Relaxed crystal structures

Ba2PtZn (R3m), relaxed in r2SCAN+rVV10:
{"group": "R3m", "cell": {"a": 4.505, "c": 25.042}, "sites": [["Ba", "3a", 0, 0, 0], ["Ba", "3a", 0, 0, 0.1669], ["Pt", "3a", 0, 0, 0.4164], ["Zn", "3a", 0, 0, 0.7502]]}

PtCu2Zn (P4/mmm), relaxed in r2SCAN+rVV10:
{"group": "P4/mmm", "cell": {"a": 3.676, "c": 3.763}, "sites": [["Pt", "1a", 0, 0, 0], ["Zn", "1c", 0.5, 0.5, 0], ["Cu", "2e", 0, 0.5, 0.5]]}

Cu2PtGa (P4/mmm), relaxed in r2SCAN+rVV10:
{"group": "P4/mmm", "cell": {"a": 3.69, "c": 3.814}, "sites": [["Pt", "1a", 0, 0, 0], ["Ga", "1c", 0.5, 0.5, 0], ["Cu", "2e", 0, 0.5, 0.5]]}

PtCuZn2 (Fm-3m), relaxed in r2SCAN+rVV10:
{"group": "Fm-3m", "cell": {"a": 5.969}, "sites": [["Pt", "4a", 0, 0, 0], ["Cu", "4b", 0.5, 0.5, 0.5], ["Zn", "8c", 0.25, 0.25, 0.25]]}

PtCuZnGa (F-43m), relaxed in r2SCAN+rVV10:
{"group": "F-43m", "cell": {"a": 6.009}, "sites": [["Pt", "4a", 0, 0, 0], ["Cu", "4b", 0.5, 0.5, 0.5], ["Zn", "4c", 0.25, 0.25, 0.25], ["Ga", "4d", 0.75, 0.75, 0.75]]}

PtCuZn2 (I4/mmm), relaxed in r2SCAN+rVV10:
{"group": "I4/mmm", "cell": {"a": 3.796, "c": 7.341}, "sites": [["Pt", "2a", 0, 0, 0], ["Cu", "2b", 0, 0, 0.5], ["Zn", "4d", 0, 0.5, 0.25]]}

NiPtAl2 (Fm-3m), relaxed in r2SCAN+rVV10:
{"group": "Fm-3m", "cell": {"a": 5.935}, "sites": [["Pt", "4a", 0, 0, 0], ["Ni", "4b", 0.5, 0.5, 0.5], ["Al", "8c", 0.25, 0.25, 0.25]]}

Cu2PtAl (I-4m2), relaxed in r2SCAN+rVV10:
{"group": "I-4m2", "cell": {"a": 3.748, "c": 7.326}, "sites": [["Cu", "2a", 0, 0, 0], ["Cu", "2c", 0, 0.5, 0.25], ["Pt", "2b", 0, 0, 0.5], ["Al", "2d", 0, 0.5, 0.75]]}

LiPtZn2 (Fm-3m), relaxed in r2SCAN+rVV10:
{"group": "Fm-3m", "cell": {"a": 6.01}, "sites": [["Pt", "4a", 0, 0, 0], ["Li", "4b", 0.5, 0.5, 0.5], ["Zn", "8c", 0.25, 0.25, 0.25]]}

LiPtZn2 (F-43m), relaxed in r2SCAN+rVV10:
{"group": "F-43m", "cell": {"a": 5.969}, "sites": [["Pt", "4a", 0, 0, 0], ["Zn", "4b", 0.5, 0.5, 0.5], ["Zn", "4c", 0.25, 0.25, 0.25], ["Li", "4d", 0.75, 0.75, 0.75]]}
